Relaxed structures from a DFT study of H at the Σ5 (210)[001] symmetric tilt grain boundary in bcc Mo

They can include metastable forms and reference structures, such as a clean host or a free molecule. Learned potentials proposed many of the starting structures, and made any amorphous part.

A bicrystal and its third vector (HMo146), relaxed in r2SCAN:
147
Lattice="12.6031 0 0.003 0 7.0453 -0.0035 0.0063 -0.013 26.2061" pbc="T T T"
Mo 9.45 1.684 0
Mo 4.399 1.772 0.132
Mo 6.962 1.769 0.291
Mo 2.403 4.191 1.035
Mo 5.535 4.227 1.046
Mo 8.644 4.184 1.038
Mo 11.813 4.154 1.008
Mo 0.781 6.448 1.4
Mo 10.291 6.408 1.43
Mo 3.926 6.382 1.477
Mo 7.126 6.352 1.508
Mo 11.828 1.424 2.276
Mo 2.434 1.411 2.37
Mo 5.536 1.391 2.485
Mo 8.664 1.397 2.451
Mo 0.815 3.532 3.025
Mo 10.246 3.531 3.038
Mo 3.977 3.541 3.071
Mo 7.097 3.532 3.09
Mo 2.386 5.667 3.701
Mo 5.533 5.659 3.746
Mo 8.686 5.658 3.722
Mo 11.84 5.668 3.66
Mo 0.808 0.697 4.401
Mo 10.27 0.694 4.42
Mo 3.954 0.701 4.451
Mo 7.11 0.699 4.47
Mo 2.385 2.835 5.141
Mo 11.838 2.832 5.108
Mo 5.534 2.839 5.202
Mo 8.685 2.834 5.171
Mo 0.808 4.939 5.809
Mo 3.959 4.946 5.849
Mo 10.262 4.938 5.82
Mo 7.109 4.945 5.864
Mo 2.386 0.005 6.538
Mo 11.837 0.002 6.511
Mo 5.533 0.004 6.591
Mo 8.686 0.002 6.563
Mo 0.81 2.108 7.235
Mo 10.261 2.106 7.246
Mo 3.961 2.114 7.275
Mo 7.107 2.112 7.287
Mo 2.385 4.217 7.93
Mo 11.838 4.215 7.898
Mo 5.535 4.218 7.991
Mo 8.685 4.216 7.954
Mo 10.255 6.349 8.637
Mo 0.813 6.351 8.624
Mo 3.968 6.355 8.678
Mo 7.106 6.354 8.695
Mo 11.837 1.395 9.349
Mo 2.386 1.391 9.378
Mo 5.537 1.378 9.442
Mo 8.687 1.384 9.395
Mo 0.795 3.518 10.011
Mo 10.278 3.511 10.025
Mo 3.946 3.517 10.063
Mo 7.119 3.516 10.075
Mo 11.837 5.652 10.598
Mo 2.357 5.65 10.662
Mo 8.733 5.641 10.711
Mo 5.533 5.62 10.833
Mo 0.839 0.709 11.57
Mo 10.224 0.685 11.588
Mo 3.994 0.622 11.673
Mo 7.074 0.598 11.699
Mo 11.837 2.837 12.057
Mo 2.346 2.875 12.062
Mo 5.521 2.89 12.095
Mo 8.709 2.86 12.066
H 11.852 6.853 12.654
Mo 0.603 5.271 12.844
Mo 10.618 5.235 12.938
Mo 3.085 5.348 13.129
Mo 8.117 5.288 13.195
Mo 5.582 5.268 13.409
Mo 3.962 2.842 14.145
Mo 7.069 2.816 14.149
Mo 10.199 2.838 14.136
Mo 0.811 2.875 14.12
Mo 11.819 0.568 14.501
Mo 2.323 0.634 14.557
Mo 8.683 0.645 14.584
Mo 5.495 0.683 14.619
Mo 0.814 5.594 15.419
Mo 10.169 5.605 15.462
Mo 3.945 5.633 15.569
Mo 7.072 5.636 15.587
Mo 11.801 3.491 16.131
Mo 2.372 3.492 16.157
Mo 5.511 3.495 16.2
Mo 8.632 3.484 16.176
Mo 0.776 1.358 16.777
Mo 3.927 1.368 16.836
Mo 7.08 1.367 16.85
Mo 10.226 1.356 16.801
Mo 2.344 6.33 17.538
Mo 11.804 6.328 17.502
Mo 5.503 6.327 17.581
Mo 8.659 6.324 17.556
Mo 0.775 4.19 18.226
Mo 10.229 4.189 18.243
Mo 3.929 4.19 18.287
Mo 7.079 4.186 18.305
Mo 2.352 2.085 18.937
Mo 11.805 2.084 18.917
Mo 5.504 2.08 18.974
Mo 8.654 2.08 18.954
Mo 0.776 7.023 19.618
Mo 10.227 7.02 19.639
Mo 3.927 7.024 19.671
Mo 7.081 7.021 19.695
Mo 11.804 4.918 20.34
Mo 2.352 4.919 20.361
Mo 5.505 4.913 20.398
Mo 8.653 4.912 20.38
Mo 0.776 2.812 21.01
Mo 10.228 2.808 21.03
Mo 3.928 2.808 21.071
Mo 7.079 2.806 21.095
Mo 11.803 0.672 21.736
Mo 2.358 0.674 21.758
Mo 5.506 0.67 21.806
Mo 8.645 0.668 21.781
Mo 0.777 5.633 22.463
Mo 3.927 5.64 22.51
Mo 7.076 5.642 22.544
Mo 10.228 5.632 22.48
Mo 2.334 3.514 23.137
Mo 11.817 3.505 23.114
Mo 5.496 3.504 23.182
Mo 8.668 3.506 23.163
Mo 0.775 1.364 23.724
Mo 3.877 1.385 23.839
Mo 10.249 1.371 23.753
Mo 7.088 1.399 23.929
Mo 11.788 6.323 24.698
Mo 2.385 6.355 24.732
Mo 5.531 6.42 24.808
Mo 8.624 6.381 24.771
Mo 7.101 4.129 25.197
Mo 0.775 4.201 25.161
Mo 3.906 4.165 25.174
Mo 10.269 4.158 25.166
Mo 11.949 1.74 25.912
Mo 1.908 1.747 26.078
